Relaxed point defects in Mo6GeNi3N2 (C2)

Each is one defect in a periodic cell, named by the atoms that it adds and removes. Nearby atoms may have rearranged, and its site needn't be the most stable one. Unless it was free, the lattice is the bulk crystal's, which may come from another functional.

One N vacancy (Ge12Mo72N23Ni36), relaxed in r2SCAN:
143
Lattice="9.3807 0 0.0018 9.3807 9.4035 0.0018 18.7302 0 20.1877" pbc="T T T"
Mo 4.69 0.567 0.001
N 14.071 4.775 0.003
Mo 9.381 5.441 0.002
Ge 8.132 3.075 0.482
Mo 12.136 5.3 0.502
Mo 7.567 0.195 0.663
Ge 12.829 7.792 0.651
Mo 5.551 3.125 1.084
Mo 10.028 7.933 1.199
Ge 12.318 2.194 1.365
Ge 16.897 6.949 1.384
Mo 9.777 1.215 1.556
N 5.891 1.1 1.671
N 10.515 5.931 1.737
Mo 14.459 5.735 1.886
Ni 7.591 4.684 2.143
Ni 2.829 0.015 2.16
Mo 10.24 3.917 2.247
Mo 14.842 8.554 2.288
Mo 7.377 1.962 2.935
Mo 12.009 6.685 3.048
Ge 12.887 4.086 3.211
Ge 17.666 8.824 3.203
Mo 14.088 1.579 3.441
N 9.392 2.324 3.366
Mo 18.767 6.31 3.501
N 14.037 7.025 3.485
Ni 15.232 4.034 3.779
Ni 19.935 8.765 3.847
Mo 11.337 1.966 3.991
Mo 16.023 6.662 4.02
Mo 8.578 3.858 4.581
Mo 13.23 8.575 4.612
Ni 11.156 4.699 4.725
Ni 15.862 9.384 4.692
N 12.906 1.165 5.111
N 17.576 5.84 5.136
Mo 8.931 1.248 5.169
Mo 13.616 5.931 5.217
Ni 15.855 2.334 5.462
Ni 20.533 7.043 5.514
Mo 13.252 3.119 5.691
Mo 17.936 7.821 5.694
Mo 11.364 0.323 6.274
Mo 16.051 4.99 6.269
Ni 10.556 2.968 6.377
Ni 15.246 7.679 6.383
Mo 14.048 0.685 6.799
N 14.06 4.673 6.805
Mo 18.728 5.381 6.81
N 18.75 9.394 6.779
Ni 17.581 2.95 7.145
Ni 22.274 7.652 7.165
Mo 7.38 0.342 7.279
Mo 12.066 5.035 7.297
Mo 14.889 3.138 7.944
Mo 19.57 7.857 7.95
Ni 12.254 2.322 8.05
Ni 16.945 7.023 8.055
Mo 9.837 1.148 8.446
N 15.231 1.141 8.442
N 19.916 5.855 8.444
Mo 14.532 5.847 8.45
Ni 16.951 4.669 8.814
Ni 21.64 9.375 8.82
Mo 19.565 3.857 8.945
Mo 24.252 8.557 8.944
Mo 16.756 1.97 9.59
Mo 21.445 6.677 9.59
Ni 22.262 4.045 9.712
Ni 26.953 8.752 9.707
Mo 14.055 1.611 10.095
N 18.746 2.325 10.096
Mo 18.746 6.317 10.096
N 23.436 7.025 10.097
Ni 15.23 4.045 10.48
Ni 19.92 8.752 10.486
Mo 20.736 1.97 10.602
Mo 25.427 6.677 10.603
Mo 17.927 3.857 11.246
Mo 22.62 8.557 11.249
Ni 20.541 4.669 11.377
Ni 25.233 9.375 11.373
N 12.88 1.141 11.747
Mo 18.274 1.148 11.744
Mo 22.96 5.847 11.741
N 17.576 5.855 11.748
Ni 15.857 2.322 12.139
Ni 20.547 7.023 12.136
Mo 22.603 3.138 12.247
Mo 27.303 7.857 12.243
Mo 20.731 0.342 12.911
Mo 25.426 5.035 12.894
Ni 19.911 2.95 13.046
Ni 24.599 7.652 13.028
Mo 14.063 0.685 13.391
N 23.431 4.673 13.386
Mo 18.764 5.381 13.381
N 28.122 9.394 13.414
Ni 17.555 2.968 13.812
Ni 22.246 7.679 13.809
Mo 16.746 0.323 13.915
Mo 21.441 4.99 13.922
Mo 24.24 3.119 14.501
Mo 28.936 7.821 14.5
Ni 21.637 2.334 14.73
Ni 26.339 7.043 14.679
Mo 19.18 1.248 15.02
Mo 23.876 5.931 14.974
N 15.205 1.165 15.079
N 19.916 5.84 15.055
Ni 26.336 4.699 15.466
Ni 31.011 9.384 15.502
Mo 19.533 3.858 15.609
Mo 24.262 8.575 15.58
Mo 26.154 1.966 16.2
Mo 30.849 6.662 16.173
Ni 26.937 8.765 16.346
Ni 22.259 4.034 16.412
Mo 28.106 6.31 16.693
N 23.455 7.025 16.706
Mo 23.404 1.579 16.75
N 18.719 2.324 16.823
Ge 24.605 4.086 16.98
Ge 29.206 8.824 16.99
Mo 25.482 6.685 17.144
Mo 20.734 1.962 17.254
Mo 27.251 3.917 17.944
Mo 32.03 8.554 17.905
Ni 25.282 0.015 18.03
Ni 29.901 4.684 18.048
Mo 23.033 5.735 18.305
N 22.22 1.1 18.519
N 26.976 5.931 18.454
Mo 27.714 1.215 18.635
Ge 25.173 2.194 18.827
Ge 29.975 6.949 18.809
Mo 27.464 7.933 18.992
Mo 22.56 3.125 19.105
Mo 20.544 0.195 19.527
Ge 34.044 7.792 19.542
Ge 29.359 3.075 19.709
Mo 25.355 5.3 19.689
